Relaxed structures from a DFT study of F on C's site at the Si core of the basal 30° Shockley partial in SiC (P63mc)

They can include metastable forms and reference structures, such as a clean host or a free molecule. Learned potentials proposed many of the starting structures, and made any amorphous part.

The defect in the perfect supercell (C447FSi448, charge +1), relaxed in r2SCAN:
896
Lattice="18.6574 -20.1532 -1.5388 18.6574 20.1532 1.5388 0 0 12.3107" pbc="T T T"
C 17.778 -15.674 0.031
Si 15.992 -15.094 0.006
Si 21.342 -15.081 0.033
C 15.992 -13.213 0.001
C 21.328 -13.205 0.017
Si 14.214 -12.587 0
Si 19.549 -12.582 0.007
Si 24.879 -12.591 0.009
C 14.215 -10.696 0.001
C 19.546 -10.693 0.003
C 24.876 -10.697 0.006
Si 10.662 -10.076 0
Si 15.991 -10.07 0.002
Si 21.325 -10.069 0.006
Si 26.654 -10.075 0.004
C 10.661 -8.188 0.001
C 15.992 -8.185 0.002
C 21.323 -8.183 0.004
C 26.653 -8.187 0.002
Si 7.108 -7.559 0.001
Si 12.438 -7.556 0.001
Si 17.769 -7.552 0.003
Si 23.1 -7.553 0.003
Si 28.43 -7.558 0
C 7.107 -5.663 0.002
C 12.437 -5.662 0.002
C 17.768 -5.659 0.002
C 23.1 -5.66 0.001
C 28.43 -5.663 -0.002
Si 5.332 -5.043 0.001
Si 10.661 -5.038 0.002
Si 15.991 -5.036 0.002
Si 21.323 -5.035 0.001
Si 26.653 -5.038 -0.001
Si 31.981 -5.046 -0.003
C 5.328 -3.151 0.003
C 31.983 -3.154 -0.005
C 10.659 -3.15 0.004
C 15.991 -3.149 0.002
C 21.323 -3.148 0
C 26.654 -3.149 -0.002
Si 3.554 -2.525 0
Si 8.884 -2.519 0.005
Si 14.214 -2.518 0.003
Si 19.546 -2.517 0.001
Si 24.876 -2.518 -0.001
Si 30.205 -2.521 -0.005
C 35.492 -0.697 -0.024
C 3.546 -0.625 0.005
C 8.881 -0.624 0.007
C 14.214 -0.624 0.004
C 19.546 -0.623 0.001
C 24.878 -0.623 -0.002
C 30.211 -0.625 -0.006
Si 5.329 0.001 0.009
Si 10.66 -0.001 0.006
Si 15.991 0 0.002
Si 21.323 0 0
Si 17.91 -17.531 0.061
Si 18.652 -20.143 1.535
C 15.114 -15.738 1.533
C 13.33 -13.226 1.537
Si 16.882 -12.583 1.542
C 11.551 -10.701 1.539
C 16.881 -10.694 1.541
C 22.213 -10.69 1.547
Si 13.326 -10.073 1.54
Si 18.658 -10.069 1.543
Si 23.991 -10.07 1.545
C 7.996 -8.189 1.539
C 13.326 -8.186 1.54
C 18.658 -8.183 1.542
C 23.989 -8.184 1.542
C 29.318 -8.19 1.539
Si 9.773 -7.557 1.54
Si 15.103 -7.554 1.541
Si 20.435 -7.551 1.542
Si 25.766 -7.555 1.541
C 9.772 -5.662 1.541
C 15.103 -5.66 1.541
C 20.434 -5.659 1.541
C 25.765 -5.661 1.538
C 31.095 -5.665 1.536
Si 7.996 -5.039 1.541
Si 13.326 -5.037 1.541
Si 18.657 -5.035 1.541
Si 23.988 -5.036 1.539
Si 29.317 -5.04 1.536
C 29.319 -3.15 1.535
C 7.993 -3.15 1.543
C 13.325 -3.149 1.542
C 18.657 -3.148 1.54
C 23.988 -3.148 1.538
Si 6.219 -2.519 1.543
Si 11.549 -2.519 1.543
Si 16.88 -2.518 1.541
Si 22.211 -2.517 1.539
Si 27.541 -2.519 1.536
Si 32.871 -2.523 1.533
C 0.87 -0.597 1.502
C 6.214 -0.623 1.546
C 11.547 -0.624 1.544
C 16.88 -0.624 1.541
C 22.212 -0.623 1.539
C 27.545 -0.624 1.535
C 32.888 -0.619 1.527
Si 2.672 0.012 1.539
Si 7.995 0 1.546
Si 13.326 -0.001 1.543
Si 18.657 0 1.54
Si 23.989 0 1.537
Si 29.321 0 1.533
Si 34.668 -0.001 1.526
C 7.993 1.889 1.549
C 13.325 1.888 1.543
C 18.657 1.888 1.54
C 23.99 1.888 1.537
C 29.328 1.888 1.532
C 34.756 1.896 1.487
Si 9.772 2.52 1.546
Si 15.103 2.518 1.541
Si 20.434 2.519 1.538
Si 25.766 2.519 1.535
Si 31.105 2.52 1.529
C 9.772 4.414 1.545
C 15.103 4.412 1.541
C 20.435 4.413 1.538
C 25.767 4.414 1.536
C 31.101 4.413 1.534
Si 7.997 5.04 1.548
Si 13.326 5.036 1.542
Si 18.657 5.035 1.539
Si 23.989 5.037 1.537
Si 29.32 5.038 1.535
C 7.996 6.928 1.546
C 13.326 6.924 1.542
C 18.658 6.924 1.539
C 23.99 6.925 1.538
C 29.322 6.926 1.537
Si 11.55 7.556 1.543
Si 16.881 7.553 1.54
Si 22.212 7.555 1.538
Si 27.543 7.557 1.537
C 16.88 9.448 1.539
C 22.212 9.45 1.538
C 11.549 9.45 1.541
C 27.543 9.452 1.538
Si 13.326 10.071 1.54
Si 18.658 10.069 1.538
Si 23.989 10.073 1.539
C 13.325 11.96 1.538
C 18.657 11.959 1.537
C 23.989 11.962 1.54
Si 15.101 12.585 1.536
Si 20.435 12.586 1.538
C 15.101 14.481 1.534
C 20.434 14.484 1.538
Si 18.656 15.094 1.534
C 18.651 16.996 1.526
Si 16.843 17.57 1.529
C 18.692 -18.259 1.585
Si 20.464 -17.624 1.593
C 20.442 -15.728 1.559
Si 18.673 -15.08 1.568
C 18.665 -13.204 1.552
C 23.99 -13.22 1.55
Si 22.217 -12.58 1.554
C 2.696 1.896 1.602
Si 4.463 2.53 1.569
C 4.449 4.422 1.558
Si 33.803 2.523 3.047
Si 17.776 -17.624 3.087
C 17.775 -15.732 3.088
Si 15.996 -15.108 3.076
Si 21.332 -15.104 3.098
C 15.995 -13.223 3.078
C 21.326 -13.218 3.091
Si 14.215 -12.591 3.077
Si 19.553 -12.579 3.089
Si 24.88 -12.591 3.088
C 14.216 -10.699 3.078
C 19.548 -10.69 3.084
C 24.877 -10.697 3.084
Si 10.662 -10.076 3.078
Si 15.992 -10.071 3.08
Si 21.325 -10.067 3.085
Si 26.654 -10.075 3.082
C 10.661 -8.188 3.079
C 15.992 -8.185 3.08
C 21.323 -8.182 3.082
C 26.653 -8.187 3.079
Si 7.108 -7.558 3.078
Si 12.438 -7.555 3.079
Si 17.769 -7.553 3.081
Si 23.101 -7.552 3.081
Si 28.43 -7.558 3.078
C 7.106 -5.662 3.079
C 12.437 -5.661 3.08
C 17.768 -5.66 3.08
C 23.1 -5.659 3.079
C 28.43 -5.663 3.075
Si 5.331 -5.041 3.08
Si 10.661 -5.038 3.08
Si 15.991 -5.036 3.08
Si 21.323 -5.035 3.079
Si 26.653 -5.038 3.077
Si 31.982 -5.044 3.074
C 31.984 -3.151 3.071
C 5.328 -3.149 3.08
C 10.659 -3.149 3.081
C 15.991 -3.149 3.08
C 21.323 -3.148 3.078
C 26.654 -3.149 3.075
Si 3.554 -2.519 3.081
Si 8.883 -2.519 3.082
Si 14.214 -2.518 3.081
Si 19.545 -2.517 3.079
Si 24.876 -2.518 3.076
Si 30.207 -2.52 3.072
C 3.545 -0.622 3.079
C 8.881 -0.623 3.085
C 14.213 -0.624 3.082
C 19.546 -0.623 3.079
C 24.878 -0.623 3.075
C 30.215 -0.623 3.069
C 35.543 -0.626 3.065
Si 5.332 0.002 3.086
Si 10.66 0 3.084
Si 15.991 0 3.08
Si 21.323 0 3.077
Si 26.654 0 3.074
Si 31.992 0 3.066
C 5.342 1.891 3.102
C 10.659 1.888 3.085
C 15.991 1.888 3.08
C 21.323 1.888 3.077
C 26.658 1.889 3.072
C 32.015 1.889 3.055
Si 7.116 2.522 3.094
Si 12.437 2.519 3.082
Si 17.768 2.518 3.079
Si 23.1 2.519 3.075
Si 28.434 2.52 3.07
C 7.111 4.416 3.089
C 12.437 4.413 3.082
C 17.769 4.413 3.078
C 23.101 4.413 3.076
C 28.433 4.414 3.073
Si 5.339 5.046 3.095
Si 10.662 5.037 3.084
Si 15.992 5.035 3.079
Si 21.323 5.036 3.077
Si 26.654 5.038 3.074
Si 31.988 5.039 3.073
C 10.661 6.926 3.083
C 15.992 6.924 3.079
C 21.324 6.925 3.077
C 26.655 6.926 3.076
Si 8.885 7.558 3.084
Si 14.215 7.554 3.08
Si 19.546 7.553 3.077
Si 24.878 7.556 3.076
Si 30.208 7.559 3.076
C 14.214 9.449 3.079
C 19.547 9.449 3.077
C 8.884 9.453 3.082
C 24.878 9.451 3.077
Si 10.661 10.075 3.08
Si 15.992 10.069 3.078
Si 21.324 10.071 3.077
Si 26.654 10.075 3.077
C 15.991 11.959 3.076
C 21.323 11.962 3.077
Si 12.437 12.591 3.077
Si 17.768 12.585 3.076
Si 23.1 12.592 3.078
C 17.767 14.483 3.074
C 23.098 14.49 3.079
Si 15.986 15.094 3.078
Si 21.322 15.107 3.077
C 15.985 16.98 3.079
C 21.319 17.005 3.077
Si 19.546 17.613 3.074
C 18.664 -18.268 4.609
Si 20.44 -17.629 4.641
C 15.106 -15.738 4.611
C 20.436 -15.735 4.633
Si 18.663 -15.104 4.624
C 13.328 -13.226 4.614
C 18.66 -13.22 4.623
C 23.989 -13.223 4.628
Si 16.882 -12.589 4.618
Si 22.215 -12.588 4.628
C 11.551 -10.7 4.616
C 16.881 -10.697 4.618
C 22.212 -10.696 4.624
Si 13.326 -10.074 4.617
Si 18.658 -10.07 4.622
Si 23.99 -10.072 4.623
C 7.996 -8.189 4.617
C 13.326 -8.187 4.618
C 18.657 -8.184 4.62
C 23.988 -8.185 4.62
C 29.318 -8.189 4.617
Si 9.773 -7.557 4.617
Si 15.103 -7.554 4.619
Si 20.434 -7.551 4.62
Si 25.765 -7.555 4.618
C 9.772 -5.662 4.619
C 15.102 -5.661 4.619
C 20.434 -5.659 4.618
C 25.765 -5.661 4.616
C 31.094 -5.665 4.612
Si 7.996 -5.039 4.619
Si 13.326 -5.037 4.619
Si 18.657 -5.035 4.619
Si 23.988 -5.036 4.617
Si 29.317 -5.04 4.613
C 29.319 -3.15 4.611
C 7.994 -3.15 4.62
C 13.325 -3.149 4.62
C 18.657 -3.148 4.618
C 23.988 -3.148 4.615
Si 6.219 -2.52 4.621
Si 11.548 -2.518 4.62
Si 16.88 -2.517 4.619
Si 22.211 -2.517 4.617
Si 27.541 -2.519 4.613
Si 32.871 -2.522 4.609
C 0.891 -0.625 4.6
C 6.214 -0.624 4.625
C 11.547 -0.624 4.622
C 16.88 -0.624 4.619
C 22.212 -0.623 4.616
C 27.545 -0.624 4.611
C 32.876 -0.625 4.606
Si 2.669 0.001 4.625
Si 7.995 0 4.625
Si 13.325 -0.001 4.621
Si 18.657 0 4.618
Si 23.988 0 4.614
Si 29.321 -0.001 4.608
Si 34.65 -0.002 4.604
C 7.997 1.889 4.631
C 13.324 1.888 4.622
C 18.657 1.888 4.617
C 23.99 1.888 4.614
C 29.329 1.888 4.604
C 34.662 1.889 4.6
Si 4.456 2.524 4.641
Si 9.774 2.519 4.626
Si 15.102 2.518 4.619
Si 20.434 2.519 4.616
Si 25.766 2.519 4.611
Si 31.107 2.52 4.598
C 4.447 4.418 4.632
C 9.773 4.414 4.624
C 15.102 4.413 4.619
C 20.435 4.413 4.616
C 25.767 4.414 4.613
C 31.101 4.414 4.609
Si 7.999 5.04 4.628
Si 13.326 5.036 4.62
Si 18.657 5.035 4.617
Si 23.989 5.037 4.614
Si 29.32 5.038 4.611
C 7.997 6.928 4.625
C 13.326 6.924 4.62
C 18.658 6.924 4.616
C 23.99 6.925 4.615
C 29.321 6.926 4.614
Si 11.55 7.556 4.621
Si 16.881 7.553 4.617
Si 22.212 7.555 4.616
Si 27.543 7.557 4.615
C 16.881 9.449 4.616
C 11.549 9.45 4.619
C 22.212 9.45 4.616
C 27.543 9.452 4.616
Si 13.326 10.071 4.617
Si 18.658 10.07 4.616
Si 23.989 10.074 4.616
C 13.325 11.96 4.615
C 18.658 11.96 4.614
C 23.988 11.964 4.616
Si 15.101 12.586 4.616
Si 20.435 12.59 4.615
C 15.1 14.481 4.615
C 20.434 14.488 4.615
Si 18.657 15.105 4.612
C 18.657 17.003 4.608
Si 16.878 17.627 4.609
C 2.682 1.89 4.655
Si 17.759 -17.631 6.108
Si 15.99 -15.109 6.15
Si 31.981 -5.044 6.15
C 31.983 -3.153 6.147
Si 30.205 -2.521 6.149
C 30.208 -0.626 6.147
C 35.538 -0.628 6.142
Si 26.653 0 6.15
Si 31.981 -0.003 6.143
C 26.656 1.888 6.148
C 31.984 1.887 6.14
Si 28.431 2.519 6.144
Si 33.755 2.521 6.132
C 28.433 4.414 6.149
Si 31.984 5.041 6.149
C 17.768 14.487 6.149
Si 15.99 15.106 6.15
C 15.992 16.999 6.146
Si 19.548 17.63 6.149
C 17.769 -15.739 6.159
Si 21.327 -15.109 6.169
C 15.993 -13.225 6.155
C 21.324 -13.223 6.166
Si 14.214 -12.592 6.153
Si 19.548 -12.59 6.162
Si 24.879 -12.593 6.165
C 14.216 -10.7 6.155
C 19.546 -10.698 6.162
C 24.877 -10.699 6.162
Si 10.661 -10.076 6.155
Si 15.992 -10.073 6.157
Si 21.324 -10.07 6.161
Si 26.654 -10.076 6.16
C 10.661 -8.188 6.156
C 15.992 -8.186 6.158
C 21.322 -8.184 6.159
C 26.653 -8.188 6.157
Si 7.108 -7.559 6.156
Si 12.438 -7.556 6.157
Si 17.768 -7.552 6.158
Si 23.1 -7.553 6.158
Si 28.43 -7.558 6.155
C 7.107 -5.663 6.157
C 12.437 -5.662 6.158
C 17.768 -5.66 6.158
C 23.099 -5.66 6.156
C 28.429 -5.663 6.152
Si 5.331 -5.041 6.157
Si 10.66 -5.038 6.158
Si 15.991 -5.036 6.158
Si 21.322 -5.035 6.157
Si 26.652 -5.038 6.154
C 5.33 -3.151 6.159
C 10.659 -3.15 6.159
C 15.991 -3.149 6.158
C 21.323 -3.148 6.156
C 26.653 -3.15 6.152
Si 3.556 -2.522 6.158
Si 8.883 -2.519 6.16
Si 14.214 -2.518 6.158
Si 19.546 -2.517 6.157
Si 24.876 -2.518 6.154
C 3.552 -0.625 6.164
C 8.88 -0.624 6.164
C 14.213 -0.624 6.159
C 19.546 -0.623 6.156
C 24.878 -0.624 6.153
Si 5.331 0 6.167
Si 10.659 0 6.162
Si 15.991 0 6.158
Si 21.323 0 6.155
C 5.332 1.889 6.179
C 10.658 1.888 6.165
C 15.991 1.888 6.158
C 21.324 1.888 6.155
Si 7.11 2.521 6.171
Si 12.437 2.518 6.162
Si 17.769 2.518 6.156
Si 23.101 2.519 6.153
C 7.108 4.415 6.167
C 12.437 4.413 6.16
C 17.769 4.413 6.156
C 23.101 4.413 6.153
Si 5.335 5.042 6.17
Si 10.661 5.037 6.162
Si 15.992 5.035 6.157
Si 21.323 5.036 6.154
Si 26.654 5.038 6.152
C 10.661 6.926 6.161
C 15.992 6.924 6.156
C 21.324 6.924 6.154
C 26.655 6.926 6.153
Si 8.886 7.558 6.163
Si 14.215 7.554 6.158
Si 19.547 7.553 6.155
Si 24.877 7.556 6.154
Si 30.207 7.559 6.153
C 14.215 9.449 6.156
C 19.547 9.449 6.154
C 8.884 9.453 6.16
C 24.878 9.451 6.154
Si 10.661 10.075 6.158
Si 15.992 10.07 6.155
Si 21.324 10.072 6.154
Si 26.654 10.075 6.155
C 15.992 11.959 6.153
C 21.323 11.962 6.154
Si 12.437 12.592 6.154
Si 17.768 12.588 6.152
Si 23.1 12.593 6.155
C 23.099 14.489 6.156
Si 21.324 15.11 6.155
C 21.322 17.002 6.155
C 18.646 -18.279 7.636
Si 20.421 -17.626 7.721
C 15.103 -15.741 7.689
C 20.435 -15.735 7.713
Si 18.668 -15.112 7.693
C 13.328 -13.226 7.692
C 18.655 -13.23 7.704
C 23.987 -13.225 7.704
Si 16.88 -12.592 7.694
Si 22.215 -12.585 7.702
C 11.551 -10.7 7.694
C 16.881 -10.7 7.696
C 22.213 -10.694 7.699
Si 13.327 -10.075 7.694
Si 18.657 -10.07 7.698
Si 23.99 -10.072 7.699
C 7.996 -8.189 7.695
C 13.327 -8.188 7.696
C 18.657 -8.185 7.697
C 23.988 -8.185 7.697
C 29.318 -8.19 7.694
Si 9.773 -7.557 7.695
Si 15.103 -7.554 7.696
Si 20.434 -7.552 7.697
Si 25.765 -7.555 7.696
C 9.772 -5.662 7.696
C 15.103 -5.661 7.696
C 20.434 -5.659 7.696
C 25.765 -5.661 7.694
C 31.093 -5.666 7.688
Si 7.996 -5.039 7.696
Si 13.326 -5.037 7.696
Si 18.657 -5.035 7.696
Si 23.988 -5.036 7.694
Si 29.316 -5.041 7.69
C 29.317 -3.152 7.688
C 7.994 -3.15 7.699
C 13.325 -3.149 7.697
C 18.657 -3.148 7.696
C 23.988 -3.148 7.693
Si 6.219 -2.519 7.699
Si 11.549 -2.519 7.698
Si 16.88 -2.517 7.696
Si 22.211 -2.517 7.694
Si 27.539 -2.52 7.69
Si 32.868 -2.526 7.684
C 0.888 -0.636 7.674
C 6.213 -0.623 7.707
C 11.547 -0.624 7.7
C 16.88 -0.624 7.696
C 22.212 -0.623 7.694
C 27.541 -0.625 7.689
C 32.869 -0.629 7.682
Si 2.665 -0.002 7.702
Si 7.993 0 7.705
Si 13.325 -0.001 7.699
Si 18.657 0 7.695
Si 23.989 0 7.692
Si 29.314 -0.002 7.685
Si 34.64 -0.007 7.673
C 2.658 1.888 7.726
C 7.988 1.889 7.712
C 13.325 1.888 7.699
C 18.658 1.888 7.695
C 23.991 1.888 7.692
C 29.315 1.887 7.683
C 34.641 1.886 7.671
Si 4.439 2.521 7.716
Si 9.769 2.519 7.705
Si 15.103 2.518 7.697
Si 20.435 2.519 7.694
Si 25.767 2.519 7.689
Si 31.083 2.52 7.675
C 4.441 4.415 7.708
C 9.771 4.413 7.702
C 15.103 4.412 7.696
C 20.435 4.413 7.693
C 25.768 4.413 7.691
C 31.096 4.414 7.687
Si 7.996 5.039 7.705
Si 13.326 5.036 7.698
Si 18.658 5.035 7.694
Si 23.989 5.037 7.692
Si 29.317 5.039 7.689
C 7.996 6.927 7.702
C 13.326 6.924 7.697
C 18.658 6.924 7.694
C 23.99 6.925 7.693
C 29.32 6.927 7.692
Si 11.55 7.556 7.699
Si 16.881 7.553 7.695
Si 22.212 7.555 7.693
Si 27.542 7.558 7.692
C 16.881 9.448 7.694
C 22.212 9.45 7.693
C 11.549 9.451 7.697
C 27.543 9.452 7.694
Si 13.326 10.072 7.695
Si 18.658 10.07 7.692
Si 23.989 10.073 7.693
C 13.326 11.961 7.692
C 18.658 11.96 7.69
C 23.988 11.963 7.694
Si 15.102 12.588 7.691
Si 20.435 12.59 7.693
C 15.101 14.485 7.687
C 20.434 14.487 7.693
Si 18.657 15.105 7.687
C 18.656 16.997 7.683
Si 16.879 17.627 7.684
Si 18.656 20.148 7.677
Si 17.634 -17.62 9.004
Si 15.981 -15.114 9.237
Si 21.332 -15.093 9.246
C 15.998 -13.232 9.233
C 21.324 -13.212 9.239
Si 14.214 -12.595 9.232
Si 19.548 -12.584 9.237
Si 24.878 -12.592 9.241
C 14.217 -10.702 9.233
C 19.546 -10.694 9.236
C 24.876 -10.698 9.239
Si 10.661 -10.076 9.233
Si 15.992 -10.072 9.234
Si 21.324 -10.069 9.237
Si 26.654 -10.076 9.237
C 10.661 -8.188 9.234
C 15.992 -8.186 9.235
C 21.323 -8.184 9.236
C 26.653 -8.187 9.235
Si 7.108 -7.559 9.233
Si 12.438 -7.556 9.234
Si 17.768 -7.552 9.235
Si 23.1 -7.553 9.236
Si 28.43 -7.558 9.233
C 7.107 -5.663 9.235
C 12.437 -5.662 9.235
C 17.768 -5.66 9.235
C 23.1 -5.66 9.234
C 28.43 -5.663 9.231
Si 5.332 -5.042 9.234
Si 10.661 -5.038 9.235
Si 15.991 -5.036 9.235
Si 21.323 -5.035 9.234
Si 26.653 -5.038 9.232
Si 31.98 -5.048 9.226
C 5.329 -3.15 9.236
C 31.979 -3.157 9.222
C 10.659 -3.15 9.237
C 15.991 -3.149 9.235
C 21.323 -3.148 9.233
C 26.654 -3.15 9.23
Si 3.555 -2.523 9.235
Si 8.884 -2.519 9.238
Si 14.214 -2.518 9.236
Si 19.546 -2.517 9.234
Si 24.876 -2.518 9.232
Si 30.201 -2.524 9.226
C 3.542 -0.619 9.248
C 8.881 -0.624 9.241
C 14.214 -0.624 9.237
C 19.546 -0.623 9.234
C 24.878 -0.624 9.231
C 30.201 -0.628 9.224
C 35.531 -0.639 9.215
Si 5.324 0.001 9.247
Si 10.66 -0.001 9.24
Si 15.992 0 9.236
Si 21.323 0 9.233
Si 26.653 -0.001 9.229
Si 31.97 -0.007 9.216
C 10.658 1.888 9.242
C 15.991 1.888 9.236
C 21.324 1.888 9.232
C 26.656 1.888 9.229
C 31.963 1.883 9.213
Si 12.437 2.518 9.238
Si 17.769 2.518 9.234
Si 23.101 2.519 9.231
Si 28.431 2.519 9.227
Si 33.717 2.52 9.189
C 7.103 4.414 9.245
C 12.437 4.413 9.237
C 17.769 4.413 9.233
C 23.101 4.413 9.231
C 28.433 4.413 9.229
Si 5.33 5.04 9.247
Si 10.661 5.037 9.239
Si 15.992 5.035 9.235
Si 21.323 5.036 9.232
Si 26.654 5.037 9.23
Si 31.979 5.042 9.227
C 10.661 6.926 9.238
C 15.992 6.924 9.234
C 21.324 6.925 9.232
C 26.655 6.926 9.231
Si 8.885 7.558 9.24
Si 14.215 7.554 9.235
Si 19.547 7.553 9.232
Si 24.877 7.556 9.232
Si 30.206 7.559 9.231
C 14.214 9.449 9.234
C 19.547 9.449 9.232
C 8.884 9.452 9.238
C 24.878 9.451 9.232
Si 10.661 10.074 9.236
Si 15.991 10.069 9.232
Si 21.324 10.071 9.231
Si 26.654 10.075 9.232
C 15.991 11.958 9.229
C 21.324 11.96 9.231
Si 12.436 12.591 9.231
Si 17.767 12.584 9.228
Si 23.101 12.591 9.233
C 17.765 14.479 9.223
C 23.1 14.488 9.234
Si 15.989 15.102 9.224
Si 21.324 15.107 9.232
C 15.989 16.995 9.221
C 21.323 16.999 9.233
Si 19.547 17.619 9.218
C 17.777 -15.784 9.25
C 5.304 1.89 9.264
Si 7.096 2.521 9.253
F 18.311 -18.791 10.179
C 0.895 -0.696 10.721
Si 34.62 -0.032 10.739
C 34.599 1.873 10.723
Si 18.648 20.122 10.732
C 15.112 -15.737 10.775
C 20.456 -15.674 10.801
Si 18.67 -15.099 10.795
C 13.33 -13.226 10.771
C 18.655 -13.218 10.771
C 23.988 -13.222 10.781
Si 16.88 -12.585 10.774
Si 22.215 -12.583 10.781
C 11.551 -10.701 10.771
C 16.88 -10.695 10.773
C 22.212 -10.693 10.777
Si 13.326 -10.074 10.772
Si 18.657 -10.069 10.774
Si 23.99 -10.072 10.777
C 7.996 -8.189 10.772
C 13.327 -8.187 10.773
C 18.657 -8.183 10.774
C 23.988 -8.185 10.775
C 29.318 -8.19 10.772
Si 9.773 -7.557 10.773
Si 15.103 -7.554 10.774
Si 20.434 -7.552 10.775
Si 25.765 -7.555 10.773
C 9.772 -5.662 10.774
C 15.103 -5.661 10.774
C 20.434 -5.659 10.773
C 25.765 -5.661 10.771
C 31.095 -5.666 10.768
Si 7.996 -5.04 10.774
Si 13.326 -5.037 10.774
Si 18.657 -5.035 10.774
Si 23.988 -5.036 10.772
Si 29.317 -5.041 10.769
C 7.994 -3.15 10.776
C 29.319 -3.151 10.768
C 13.325 -3.149 10.775
C 18.657 -3.148 10.773
C 23.989 -3.148 10.771
Si 6.219 -2.52 10.776
Si 11.549 -2.519 10.776
Si 16.88 -2.518 10.774
Si 22.211 -2.517 10.772
Si 27.541 -2.519 10.769
Si 32.859 -2.534 10.76
C 6.214 -0.624 10.781
C 11.548 -0.624 10.777
C 16.88 -0.624 10.774
C 22.212 -0.623 10.772
C 27.543 -0.624 10.768
C 32.858 -0.636 10.755
Si 2.651 -0.001 10.79
Si 7.994 0 10.78
Si 13.326 -0.001 10.776
Si 18.657 0 10.773
Si 23.989 0 10.77
Si 29.318 -0.002 10.766
C 2.574 1.897 10.85
C 7.99 1.888 10.784
C 13.325 1.888 10.776
C 18.658 1.888 10.773
C 23.99 1.888 10.77
C 29.323 1.887 10.767
Si 4.405 2.524 10.81
Si 9.77 2.519 10.78
Si 15.103 2.518 10.774
Si 20.435 2.519 10.771
Si 25.766 2.519 10.769
Si 31.096 2.52 10.765
C 4.435 4.416 10.788
C 9.77 4.414 10.779
C 15.103 4.412 10.774
C 20.435 4.413 10.771
C 25.767 4.414 10.769
C 31.1 4.413 10.768
Si 7.996 5.039 10.781
Si 13.326 5.036 10.775
Si 18.658 5.035 10.772
Si 23.989 5.037 10.77
Si 29.319 5.038 10.768
C 7.995 6.927 10.779
C 13.326 6.924 10.775
C 18.658 6.924 10.772
C 23.99 6.925 10.771
C 29.321 6.926 10.77
Si 11.55 7.556 10.776
Si 16.881 7.553 10.772
Si 22.212 7.554 10.771
Si 27.542 7.557 10.77
C 16.88 9.448 10.771
C 22.212 9.45 10.771
C 11.549 9.45 10.774
C 27.543 9.452 10.771
Si 13.325 10.071 10.773
Si 18.657 10.069 10.77
Si 23.989 10.072 10.771
C 13.325 11.96 10.77
C 18.657 11.959 10.768
C 23.989 11.962 10.771
Si 15.101 12.585 10.767
Si 20.435 12.586 10.769
C 15.099 14.479 10.762
C 20.434 14.482 10.769
Si 18.654 15.091 10.76
C 18.651 16.978 10.751
Si 16.875 17.611 10.758
Si 20.424 -17.532 10.933
Si 26.654 0 12.308
Si 31.985 -0.002 12.303
C 5.319 1.89 12.33
C 10.659 1.888 12.317
C 15.991 1.888 12.313
C 21.324 1.888 12.31
C 26.657 1.888 12.307
C 32.003 1.888 12.303
Si 7.104 2.521 12.321
Si 12.437 2.519 12.315
Si 17.769 2.518 12.312
Si 23.1 2.519 12.309
Si 28.432 2.519 12.306
Si 33.78 2.526 12.3
C 7.105 4.415 12.321
C 12.437 4.413 12.315
C 17.769 4.413 12.311
C 23.101 4.413 12.309
C 28.433 4.414 12.307
Si 5.332 5.044 12.325
Si 10.661 5.037 12.316
Si 15.992 5.035 12.312
Si 21.323 5.036 12.31
Si 26.654 5.037 12.308
Si 31.984 5.041 12.309
C 10.66 6.926 12.315
C 15.992 6.924 12.312
C 21.324 6.925 12.31
C 26.655 6.926 12.309
Si 8.885 7.558 12.317
Si 14.215 7.554 12.313
Si 19.546 7.553 12.31
Si 24.877 7.556 12.309
Si 30.207 7.559 12.309
C 14.214 9.449 12.312
C 19.547 9.449 12.31
C 8.884 9.453 12.315
C 24.878 9.451 12.31
Si 10.661 10.075 12.313
Si 15.991 10.069 12.31
Si 21.324 10.07 12.31
Si 26.654 10.075 12.31
C 15.991 11.959 12.308
C 21.324 11.96 12.309
Si 12.437 12.591 12.309
Si 17.768 12.584 12.307
Si 23.102 12.588 12.31
C 17.767 14.481 12.304
C 23.103 14.483 12.311
Si 15.985 15.091 12.3
Si 21.329 15.095 12.308
C 15.979 16.978 12.292
C 21.331 16.982 12.309
Si 19.56 17.57 12.274
Si 18.615 19.831 13.773
